Relaxed structures from a DFT study of an O vacancy near the interface of amorphous Al2O3 on amorphous InGa3Zn2O8

They can include metastable forms and reference structures, such as a clean host or a free molecule. Learned potentials proposed many of the starting structures, and made any amorphous part.

A reaction's end (Al52Ga30H2In10O157Zn20), relaxed in HSE06:
271
Lattice="11 0 0 0 11 0 0 0 25.3497" pbc="T T T"
Ga 8.355 3.899 0.207
O 7.821 9.36 0.21
O 0.24 9.884 0.244
In 2.512 3.887 0.421
Zn 7.461 0.308 0.727
Zn 3.573 0.662 0.683
O 5.594 7.167 0.722
Ga 9.542 9.086 0.899
Ga 5.505 5.218 0.991
Ga 3.402 7.336 0.989
O 3.65 5.466 1.12
O 8.916 5.451 1.162
In 10.943 6.179 1.212
O 1.474 7.707 1.166
O 5.741 3.168 1.25
O 9.015 2.828 1.558
Zn 10.942 2.837 1.635
O 3.283 10.024 1.649
O 0.325 0.946 1.717
O 2.975 2.296 1.704
Zn 1.408 9.737 1.858
O 8.924 10.535 2.126
O 6.221 0.362 2.241
O 0.741 4.445 2.31
O 9.814 7.783 2.285
Ga 5.989 2.105 2.711
Zn 8.255 6.428 2.747
O 5.923 5.494 2.834
O 3.89 7.79 2.779
Ga 10.234 0.375 3.115
O 7.195 7.991 3.124
Zn 8.695 3.718 3.195
Ga 5.57 7.268 3.376
Ga 3.811 9.808 3.388
Ga 2.824 1.997 3.485
O 0.303 9.808 3.541
In 7.238 10.001 3.491
O 0.892 6.722 3.848
O 7.338 2.505 3.861
Ga 10.641 8.062 3.918
O 2.74 0.265 3.959
O 4.616 2.487 4.036
Zn 4.759 4.53 3.996
Ga 1.211 4.821 4.032
O 10 1.813 4.281
O 8.67 5.254 4.28
Zn 2.74 7.122 4.312
O 5.353 9.69 4.366
O 1.768 2.921 4.647
O 3.029 5.2 4.63
O 8.589 10.686 4.935
O 2.901 8.896 5.039
Zn 1.507 10.274 5.058
Ga 8.239 1.544 5.16
O 5.096 7.172 5.202
O 9.973 8.017 5.595
O 5.866 4.224 5.692
O 0.397 4.703 5.74
Ga 5.273 2.451 5.888
Zn 10.655 2.862 5.854
O 6.588 1.133 6.02
Ga 4.561 8.822 5.962
H 2.561 1.125 6.114
In 7.812 4.926 6.17
H 3.091 0.655 6.384
O 8.71 2.841 6.5
In 2.261 3.994 6.505
Zn 4.811 5.831 6.51
Zn 10.688 6.377 6.548
In 9.162 9.621 6.696
O 0.486 10.275 6.654
O 4.564 10.433 6.957
O 7.136 9.197 7.251
Ga 6.342 10.837 7.342
O 0.945 2.498 7.442
O 9.164 5.698 7.448
O 1.303 7.067 7.453
O 3.482 5.082 7.671
O 6.308 5.962 7.736
Zn 1.458 0.566 7.784
O 4.216 8.055 7.808
Ga 0.855 8.761 7.763
O 8.942 0.28 8.112
Ga 4.511 2.048 8.244
In 8.101 2.215 8.521
O 10.128 8.824 8.47
O 6.185 1.184 8.667
Zn 2.858 6.694 8.699
Ga 3.898 9.839 8.653
O 3.243 0.858 8.83
In 6.196 7.852 8.778
O 2.049 9.675 8.782
Ga 5.641 4.838 9.124
Ga 0.433 2.752 9.235
O 7.255 3.986 9.243
Zn 8.888 5.125 9.244
O 9.724 3.228 9.547
O 4.554 3.342 9.59
O 5.495 9.728 9.62
O 0.317 0.893 9.707
Ga 9.642 10.972 9.826
O 1.653 3.976 9.859
Ga 9.509 7.931 9.933
O 4.884 6.3 9.996
O 7.787 7.352 9.994
Zn 2.046 0.152 10.337
O 10.088 6.258 10.389
Zn 6.302 0.303 10.524
O 8.262 1.047 10.579
O 2.094 6.946 10.611
Ga 3.158 3.361 10.79
O 9.826 9.495 10.998
In 0.757 5.408 11.213
O 3.008 9.807 11.286
O 2.501 1.781 11.515
In 9.193 2.63 11.694
Zn 7.882 6.329 11.755
Ga 4.478 6.375 11.798
Ga 2.217 8.302 11.889
O 3.619 4.663 12.034
O 5.362 1.023 12.072
O 0.017 3.568 12.08
O 8.229 4.472 12.166
O 6.114 6.913 12.441
Zn 3.734 0.125 12.527
O 10.342 1.076 12.819
Ga 1.122 1.545 12.794
Ga 9.889 9.122 12.854
O 3.516 7.487 12.975
O 8.535 7.863 12.973
O 0.662 8.343 12.999
O 0.697 5.662 13.31
Ga 6.233 1.851 13.424
O 2.03 0.06 13.502
O 8.074 2.107 13.627
Ga 6.78 8.25 13.562
O 6.032 3.66 13.696
Zn 4.153 4.127 13.777
Al 7.858 4.097 13.846
O 6.59 10.04 13.805
Al 0.181 4.076 13.853
O 1.399 2.8 14.046
Al 0.746 7.082 14.288
O 9.743 10.037 14.444
Ga 9.481 0.954 14.579
O 9.565 4.036 14.606
O 7.532 5.612 14.809
Al 3.782 7.512 14.826
O 4.24 5.715 15.01
O 5.557 1.363 15.131
O 5.808 7.62 15.108
O 3.432 9.312 15.097
Al 2.068 10.483 15.144
O 2.137 6.826 15.279
O 10.372 7.296 15.336
Al 6.516 10.845 15.339
O 3.349 3.442 15.516
Al 5.911 5.8 15.633
Al 8.813 6.502 15.74
Al 1.529 2.524 15.821
O 8.107 0.384 15.92
O 10.589 1.92 15.88
O 0.877 4.308 15.872
Al 2.578 5.143 15.858
Al 10 9.009 15.949
O 2.349 0.966 16.045
O 0.736 9.663 16.029
O 8.318 8.224 16.097
Al 4.849 2.706 16.173
Al 9.877 3.574 16.384
O 5.876 4.137 16.488
O 5.795 9.804 16.539
Al 4.13 9.358 16.746
Al 6.65 8.217 16.752
O 9.067 5.194 16.942
O 8.179 2.886 16.964
O 4.116 7.647 17.016
O 6.76 6.38 17.184
Al 7.396 4.436 17.366
Al 8.065 1.224 17.482
O 2.665 5.31 17.604
O 2.971 10.207 17.637
O 4.412 1.954 17.665
O 1.651 2.581 17.765
Al 1.223 9.636 17.762
Al 2.786 1.037 17.91
Al 2.945 6.98 18.147
O 10.285 9.135 18.091
O 10.437 3.487 18.191
O 1.492 7.972 18.233
O 6.641 0.627 18.34
Al 1.289 4.348 18.337
O 9.473 0.834 18.477
Al 0.036 1.817 18.524
O 6.941 8.537 18.48
O 1.003 0.225 18.574
O 0.225 5.746 18.594
Al 9.567 5.076 18.948
Al 7.347 6.834 18.944
Al 10.85 7.452 18.952
O 7.607 4.794 19.088
O 9.095 6.879 19.08
Al 5.239 1.561 19.213
Al 9.559 10.265 19.333
Al 6.474 10.065 19.396
O 4.811 9.365 19.637
O 3.499 0.946 19.662
O 3.556 6.798 19.771
O 6.053 2.918 20.139
O 1.979 4.253 20.065
O 6.054 6.443 20.1
O 0.579 1.906 20.239
O 8.067 10.102 20.22
Al 1.085 0.159 20.471
Al 6.231 4.704 20.536
O 5.807 0.469 20.626
Al 4.998 7.842 20.626
O 2.201 9.754 20.591
O 9.873 4.703 20.669
O 0.278 7.508 20.671
Al 3.878 10.483 20.67
Al 3.032 5.501 20.821
O 10.542 10.327 20.759
Al 1.399 3.042 21.24
O 4.45 4.598 21.399
Al 6.65 1.825 21.492
Al 0.129 5.835 21.524
Al 1.816 8.158 21.527
O 6.341 8.616 21.577
O 1.883 6.255 21.918
O 3.679 8.197 21.875
Al 7.698 9.589 21.88
O 8.326 2.348 21.981
O 7.263 4.875 22.044
Al 8.956 4.225 22.141
O 1.09 0.406 22.268
O 2.765 2.447 22.255
O 0.499 3.988 22.386
O 4.001 10.937 22.48
Al 10.71 10.177 22.576
Al 4.21 3.383 22.669
O 9.852 6.036 22.746
O 9.178 9.057 22.705
O 7.184 0.1 22.853
O 5.695 2.448 22.858
Al 2.562 0.819 23.039
O 0.896 8.829 23.025
O 5.074 6.39 23.427
Al 8.506 1.359 23.468
Al 6.635 5.747 23.462
Al 9.304 7.471 23.529
Al 4.27 7.901 23.48
Al 5.455 10.801 23.525
O 10.015 0.479 23.854
O 9.319 3.773 23.933
O 7.641 7.097 24.036
Al 0.085 3.953 24.058
O 5.439 9.134 24.132
O 4.088 3.464 24.431
O 2.936 8 24.624
O 2.144 0.541 24.691
Al 5.744 2.589 24.797
Al 1.105 8.379 24.768
O 5.173 0.846 24.919
O 7.564 1.911 24.875
O 6.665 4.56 24.852
O 0.57 2.576 25.049
O 0.95 5.136 25.009
O 10.316 7.692 24.968
Al 6.622 8.174 25.055
Al 0.424 0.735 25.192

A reaction's end (Al52Ga30H2In10O157Zn20), relaxed in HSE06:
271
Lattice="11 0 0 0 11 0 0 0 25.3497" pbc="T T T"
Ga 8.346 3.94 0.232
O 7.859 9.367 0.211
O 0.275 9.915 0.275
In 2.526 3.919 0.401
Zn 7.547 0.314 0.685
Zn 3.572 0.636 0.659
O 5.599 7.213 0.717
Ga 9.583 9.089 0.907
Ga 5.506 5.272 0.959
Ga 3.427 7.405 0.996
O 3.656 5.509 1.107
O 5.77 3.191 1.2
O 8.96 5.477 1.158
In 10.981 6.209 1.204
O 1.498 7.736 1.17
O 3.349 9.93 1.549
O 3 2.312 1.641
O 8.914 2.845 1.628
O 0.319 0.991 1.748
Zn 10.872 2.873 1.653
Zn 1.452 9.794 1.904
O 8.969 10.545 2.118
O 6.277 0.35 2.168
O 0.732 4.47 2.303
O 9.856 7.803 2.303
Ga 5.988 2.076 2.586
O 5.912 5.484 2.819
Zn 8.323 6.416 2.772
O 3.922 7.787 2.811
O 7.226 7.967 3.11
Ga 10.271 0.356 3.156
Zn 8.633 3.634 3.311
Ga 3.855 9.79 3.327
Ga 2.801 2.001 3.42
Ga 5.604 7.252 3.393
In 7.281 9.981 3.433
O 0.367 9.843 3.606
O 2.735 0.244 3.724
O 4.623 2.495 3.905
Zn 4.691 4.562 3.948
O 0.931 6.759 3.865
Ga 10.689 8.108 3.942
O 7.193 2.391 4.01
Ga 1.233 4.857 4.016
O 9.968 1.853 4.277
O 8.59 5.204 4.31
O 5.399 9.758 4.319
Zn 2.75 7.193 4.362
O 1.804 2.979 4.58
O 3.042 5.26 4.66
O 8.65 10.637 4.88
O 2.974 8.967 5.053
O 5.166 7.224 5.228
Zn 1.661 10.443 5.181
Ga 8.339 1.443 5.252
Ga 5.739 2.423 5.43
O 9.869 7.898 5.539
O 5.84 4.231 5.68
O 0.396 4.715 5.714
Zn 10.629 2.911 5.885
Ga 4.656 8.912 5.945
H 2.469 0.733 6.083
O 6.694 1.07 6.155
In 7.764 5.01 6.228
O 8.71 2.844 6.515
In 2.239 3.967 6.491
Zn 4.737 5.878 6.497
Zn 10.68 6.361 6.546
O 0.289 10.167 6.604
In 9.164 9.532 6.652
H 4.363 2.448 6.847
O 4.704 10.446 7.01
O 7.156 9.082 7.22
O 0.923 2.514 7.439
Zn 1.698 0.587 7.491
O 9.168 5.698 7.486
O 1.224 7.094 7.518
Ga 6.482 10.77 7.548
O 3.441 5.082 7.65
O 6.274 5.936 7.703
O 4.215 8.053 7.84
Ga 0.787 8.804 7.775
O 8.7 0.215 8.078
Ga 4.55 1.975 8.401
In 8.108 2.238 8.544
O 10.08 8.941 8.6
Ga 3.923 9.842 8.636
O 6.199 1.242 8.737
Zn 2.823 6.715 8.684
O 2.054 9.742 8.659
In 6.199 7.819 8.771
O 3.272 0.826 8.896
Ga 5.63 4.841 9.128
Ga 0.413 2.692 9.228
O 7.244 4.003 9.245
Zn 8.89 5.13 9.288
O 9.716 3.228 9.558
O 4.522 3.371 9.597
O 5.596 9.77 9.558
O 0.219 0.861 9.711
Ga 9.602 10.866 9.74
O 1.625 3.938 9.858
O 4.892 6.299 9.996
O 7.776 7.281 9.999
Ga 9.483 7.918 10.003
Zn 1.932 0.099 10.247
O 10.103 6.256 10.411
Zn 6.368 0.292 10.589
O 8.281 1.01 10.568
O 2.111 6.926 10.622
Ga 3.119 3.348 10.803
O 9.755 9.479 11.059
In 0.762 5.384 11.216
O 2.966 9.794 11.207
O 2.472 1.748 11.491
In 9.203 2.584 11.701
Zn 7.847 6.291 11.784
Ga 4.448 6.375 11.791
Ga 2.201 8.301 11.888
O 3.595 4.657 12.034
O 5.349 1.022 12.069
O 0.016 3.545 12.088
O 8.226 4.439 12.163
Zn 3.684 0.146 12.43
O 6.088 6.908 12.444
Ga 1.111 1.525 12.792
O 10.332 1.066 12.857
Ga 9.865 9.102 12.891
O 3.505 7.498 12.974
O 8.522 7.822 13.006
O 0.651 8.331 13.001
O 0.701 5.646 13.311
Ga 6.215 1.844 13.429
O 2.025 0.032 13.48
O 8.059 2.094 13.63
Ga 6.769 8.24 13.566
O 6.02 3.653 13.696
Zn 4.146 4.125 13.774
Al 7.857 4.072 13.847
O 6.603 10.034 13.8
Al 0.185 4.059 13.858
O 1.405 2.779 14.044
Al 0.746 7.07 14.285
O 9.737 10.023 14.473
Ga 9.48 0.943 14.6
O 9.565 4.02 14.607
O 7.529 5.594 14.807
Al 3.779 7.511 14.828
O 4.238 5.712 15.006
O 5.552 1.355 15.135
O 5.808 7.614 15.11
O 3.438 9.308 15.099
Al 2.075 10.476 15.13
O 2.136 6.822 15.28
O 10.377 7.287 15.339
Al 6.517 10.84 15.334
O 3.347 3.44 15.517
Al 5.909 5.793 15.63
Al 8.814 6.495 15.725
Al 1.533 2.518 15.818
O 8.102 0.388 15.924
O 10.592 1.915 15.9
O 0.877 4.303 15.858
Al 2.576 5.139 15.856
O 2.352 0.958 16.037
Al 10.009 8.995 15.972
O 0.75 9.655 16.025
O 8.321 8.21 16.103
Al 4.849 2.704 16.172
Al 9.877 3.574 16.386
O 5.875 4.133 16.489
O 5.801 9.799 16.535
Al 4.135 9.357 16.746
Al 6.654 8.211 16.751
O 9.069 5.196 16.938
O 8.18 2.889 16.969
O 4.115 7.645 17.014
O 6.755 6.374 17.185
Al 7.396 4.441 17.364
Al 8.06 1.228 17.484
O 2.662 5.308 17.602
O 2.982 10.209 17.642
O 4.412 1.955 17.665
O 1.656 2.582 17.759
Al 1.236 9.639 17.754
Al 2.79 1.037 17.906
Al 2.944 6.979 18.142
O 10.285 9.137 18.077
O 10.443 3.495 18.191
O 1.494 7.976 18.232
O 6.639 0.628 18.339
Al 1.288 4.348 18.341
O 9.473 0.838 18.473
Al 0.037 1.818 18.507
O 6.941 8.537 18.479
O 1.005 0.227 18.564
O 0.229 5.752 18.593
Al 9.57 5.084 18.944
Al 7.351 6.837 18.941
Al 10.854 7.457 18.949
O 7.613 4.8 19.087
O 9.1 6.886 19.076
Al 5.239 1.564 19.213
Al 9.565 10.27 19.325
Al 6.476 10.066 19.395
O 4.812 9.371 19.632
O 3.498 0.95 19.662
O 3.558 6.803 19.766
O 6.061 2.924 20.133
O 1.975 4.258 20.069
O 6.059 6.45 20.098
O 0.58 1.913 20.224
O 8.073 10.108 20.211
Al 1.089 0.169 20.459
Al 6.239 4.711 20.53
O 5.811 0.475 20.626
Al 5.001 7.848 20.618
O 2.2 9.76 20.587
O 9.877 4.724 20.668
O 0.281 7.521 20.67
Al 3.876 10.485 20.666
Al 3.032 5.507 20.815
O 10.547 10.335 20.751
Al 1.388 3.045 21.24
O 4.457 4.61 21.386
Al 6.665 1.832 21.482
Al 0.129 5.851 21.519
Al 1.819 8.168 21.528
O 6.347 8.629 21.564
O 1.884 6.26 21.914
O 3.685 8.207 21.867
Al 7.707 9.599 21.872
O 8.341 2.364 21.973
O 7.275 4.888 22.038
Al 8.967 4.237 22.144
O 1.092 0.428 22.255
O 2.766 2.466 22.25
O 0.474 3.974 22.39
O 3.997 10.947 22.473
Al 10.719 10.194 22.571
Al 4.217 3.399 22.653
O 9.188 9.074 22.699
O 7.195 0.118 22.839
O 5.706 2.465 22.841
O 9.867 6.053 22.754
Al 2.562 0.838 23.03
O 0.906 8.853 23.028
Al 6.655 5.776 23.448
O 5.092 6.414 23.419
Al 8.521 1.376 23.456
Al 9.325 7.494 23.531
Al 4.285 7.922 23.472
Al 5.46 10.821 23.506
O 10.021 0.487 23.859
O 9.304 3.8 23.95
O 7.659 7.125 24.029
Al 0.071 3.969 24.066
O 5.461 9.157 24.117
O 4.106 3.501 24.41
O 2.949 8.022 24.61
O 2.131 0.584 24.682
Al 5.749 2.599 24.764
Al 1.135 8.419 24.777
O 5.161 0.871 24.889
O 7.575 1.921 24.86
O 6.681 4.611 24.851
O 0.966 5.151 24.991
O 10.342 7.724 24.967
Al 6.642 8.203 25.047
O 0.512 2.599 25.081
Al 0.421 0.763 25.214

A reaction's end (Al52Ga30In10O157Zn20), relaxed in HSE06:
269
Lattice="11 0 0 0 11 0 0 0 25.3497" pbc="T T T"
Ga 8.365 3.928 0.21
O 7.829 9.367 0.221
O 0.252 9.892 0.259
In 2.513 3.887 0.423
Zn 7.47 0.315 0.733
Zn 3.576 0.689 0.693
O 5.597 7.167 0.712
Ga 9.55 9.095 0.909
Ga 5.516 5.216 0.992
Ga 3.424 7.322 0.982
O 3.659 5.459 1.121
O 5.743 3.173 1.244
O 8.921 5.481 1.16
In 10.949 6.194 1.22
O 1.492 7.714 1.168
O 9.014 2.852 1.557
Zn 10.943 2.855 1.637
O 0.326 0.969 1.725
O 2.958 2.305 1.723
O 3.246 10.136 1.767
Zn 1.406 9.696 1.876
O 8.94 10.545 2.137
O 6.231 0.369 2.247
O 0.729 4.467 2.314
O 9.837 7.808 2.302
Ga 5.998 2.116 2.705
O 5.938 5.509 2.829
Zn 8.268 6.432 2.763
O 3.904 7.813 2.754
Ga 10.249 0.39 3.126
O 7.21 8.001 3.109
Zn 8.705 3.716 3.211
Ga 5.577 7.29 3.361
Ga 2.824 2.019 3.507
Ga 3.818 9.872 3.469
In 7.255 10.007 3.49
O 0.341 9.843 3.578
O 0.896 6.741 3.85
O 7.339 2.51 3.864
Ga 10.662 8.093 3.938
O 4.623 2.524 4.006
Zn 4.771 4.559 3.998
Ga 1.205 4.839 4.037
O 2.859 0.354 4.19
O 9.988 1.829 4.284
O 8.667 5.255 4.293
Zn 2.756 7.13 4.27
O 5.386 9.671 4.382
O 1.743 2.952 4.631
O 3.03 5.213 4.622
O 8.594 10.691 4.948
O 2.914 8.895 5.023
Zn 1.554 10.318 5.106
Ga 8.227 1.546 5.168
O 5.104 7.158 5.187
O 9.986 8.04 5.611
O 5.847 4.209 5.704
O 0.392 4.718 5.747
Ga 5.239 2.43 5.849
Zn 10.64 2.882 5.851
O 6.563 1.124 6.002
Ga 4.571 8.801 5.963
In 7.79 4.923 6.176
O 8.693 2.839 6.507
In 2.263 3.981 6.49
Zn 4.794 5.832 6.508
Zn 10.677 6.379 6.558
In 9.13 9.614 6.707
O 0.532 10.293 6.688
O 4.532 10.414 6.95
O 7.109 9.188 7.247
Ga 6.303 10.828 7.322
O 0.939 2.495 7.422
O 9.146 5.704 7.449
O 1.285 7.068 7.466
O 3.468 5.076 7.666
O 6.299 5.947 7.732
Zn 1.466 0.594 7.761
O 4.216 8.021 7.792
Ga 0.851 8.764 7.785
O 8.922 0.275 8.103
Ga 4.458 2.024 8.191
In 8.073 2.205 8.523
O 10.116 8.838 8.475
O 6.142 1.178 8.644
Ga 3.881 9.799 8.629
Zn 2.836 6.678 8.699
O 3.172 0.849 8.764
In 6.183 7.835 8.782
O 2.056 9.6 8.851
Ga 5.62 4.815 9.111
Ga 0.422 2.74 9.223
Zn 8.877 5.115 9.241
O 7.24 3.976 9.254
O 9.713 3.218 9.538
O 4.524 3.313 9.55
O 5.467 9.716 9.614
O 0.305 0.88 9.693
Ga 9.629 10.964 9.816
O 1.639 3.964 9.852
Ga 9.501 7.927 9.934
O 4.88 6.281 9.992
O 7.779 7.349 9.994
Zn 2.029 0.116 10.325
O 10.085 6.253 10.378
Zn 6.271 0.299 10.507
O 8.242 1.042 10.564
O 2.101 6.925 10.621
Ga 3.148 3.344 10.775
O 9.815 9.492 10.997
In 0.748 5.397 11.209
O 3.003 9.806 11.312
O 2.489 1.762 11.495
In 9.182 2.622 11.685
Zn 7.868 6.322 11.752
Ga 4.466 6.362 11.792
Ga 2.215 8.292 11.889
O 3.622 4.64 12.023
O 5.352 1.024 12.068
O 0.009 3.557 12.075
O 8.226 4.468 12.163
O 6.103 6.909 12.434
Zn 3.723 0.129 12.535
O 10.333 1.071 12.81
Ga 1.114 1.543 12.784
Ga 9.883 9.115 12.851
O 3.509 7.471 12.977
O 8.526 7.857 12.97
O 0.655 8.334 12.995
O 0.692 5.653 13.306
Ga 6.228 1.847 13.419
O 2.018 0.064 13.508
O 8.07 2.102 13.621
Ga 6.771 8.246 13.556
O 6.029 3.656 13.696
Al 0.176 4.067 13.848
Zn 4.149 4.12 13.773
Al 7.856 4.092 13.844
O 6.585 10.036 13.803
O 1.398 2.795 14.04
Al 0.742 7.074 14.283
O 9.741 10.033 14.44
Ga 9.479 0.951 14.573
O 9.562 4.03 14.604
O 7.529 5.608 14.807
Al 3.777 7.505 14.825
O 4.237 5.708 15.01
O 5.554 1.359 15.128
O 5.805 7.616 15.106
O 3.425 9.307 15.095
Al 2.062 10.48 15.146
O 2.132 6.819 15.278
O 10.368 7.292 15.331
Al 6.513 10.842 15.336
O 3.346 3.437 15.515
Al 5.909 5.795 15.631
Al 8.81 6.499 15.739
Al 1.527 2.518 15.816
O 8.106 0.38 15.918
O 10.588 1.915 15.875
O 0.874 4.301 15.871
Al 2.575 5.137 15.858
Al 9.998 9.005 15.943
O 2.348 0.962 16.048
O 0.73 9.662 16.033
O 8.317 8.222 16.097
Al 4.848 2.703 16.172
Al 9.878 3.571 16.383
O 5.876 4.133 16.489
O 5.792 9.801 16.536
Al 6.648 8.215 16.75
Al 4.126 9.355 16.742
O 9.068 5.191 16.94
O 8.18 2.883 16.964
O 4.114 7.643 17.014
O 6.76 6.377 17.182
Al 7.397 4.433 17.365
Al 8.067 1.22 17.48
O 2.664 5.306 17.604
O 2.97 10.203 17.638
O 4.414 1.951 17.666
O 1.651 2.578 17.766
Al 1.22 9.633 17.766
Al 2.787 1.034 17.912
Al 2.946 6.977 18.147
O 10.289 9.132 18.102
O 10.436 3.485 18.192
O 1.494 7.968 18.234
O 6.643 0.625 18.339
Al 1.29 4.345 18.34
O 9.474 0.832 18.478
Al 0.037 1.816 18.527
O 6.94 8.535 18.478
O 1.004 0.224 18.578
O 0.226 5.744 18.599
Al 7.348 6.832 18.941
Al 9.568 5.073 18.951
Al 10.85 7.45 18.955
O 7.608 4.791 19.087
O 9.096 6.876 19.08
Al 5.241 1.56 19.214
Al 9.562 10.265 19.338
Al 6.477 10.064 19.394
O 4.816 9.363 19.642
O 3.502 0.943 19.664
O 3.559 6.797 19.773
O 6.058 2.917 20.143
O 1.983 4.252 20.067
O 6.057 6.442 20.099
O 0.581 1.907 20.242
O 8.068 10.097 20.221
Al 1.088 0.161 20.475
Al 6.234 4.703 20.537
O 5.811 0.468 20.627
Al 5.002 7.84 20.629
O 2.203 9.755 20.594
O 9.874 4.705 20.674
O 0.279 7.51 20.674
Al 3.881 10.482 20.674
Al 3.035 5.501 20.823
O 10.542 10.333 20.766
Al 1.403 3.042 21.243
O 4.454 4.597 21.401
Al 6.656 1.822 21.495
Al 0.131 5.837 21.526
Al 1.819 8.159 21.528
O 6.344 8.61 21.586
O 1.887 6.258 21.919
O 3.682 8.201 21.877
Al 7.7 9.588 21.883
O 8.331 2.349 21.987
O 7.267 4.878 22.046
Al 8.957 4.224 22.145
O 1.095 0.409 22.273
O 2.768 2.448 22.258
O 0.505 3.992 22.389
O 4.005 10.938 22.484
Al 10.714 10.182 22.583
Al 4.214 3.383 22.672
O 9.182 9.062 22.71
O 9.86 6.042 22.753
O 7.188 0.102 22.853
O 5.699 2.446 22.86
Al 2.567 0.821 23.045
O 0.901 8.833 23.03
O 5.077 6.396 23.422
Al 8.511 1.359 23.474
Al 6.639 5.756 23.461
Al 9.313 7.476 23.535
Al 4.281 7.912 23.479
Al 5.459 10.809 23.529
O 10.022 0.481 23.864
O 9.325 3.78 23.937
O 7.648 7.104 24.038
Al 0.091 3.963 24.06
O 5.45 9.142 24.137
O 4.092 3.464 24.433
O 2.952 8.021 24.633
O 2.152 0.542 24.699
Al 5.753 2.59 24.796
O 6.674 4.568 24.85
Al 1.115 8.389 24.771
O 5.172 0.85 24.925
O 7.566 1.908 24.877
O 0.956 5.147 25.013
O 10.325 7.704 24.974
O 0.582 2.586 25.051
Al 6.633 8.181 25.059
Al 0.434 0.743 25.207
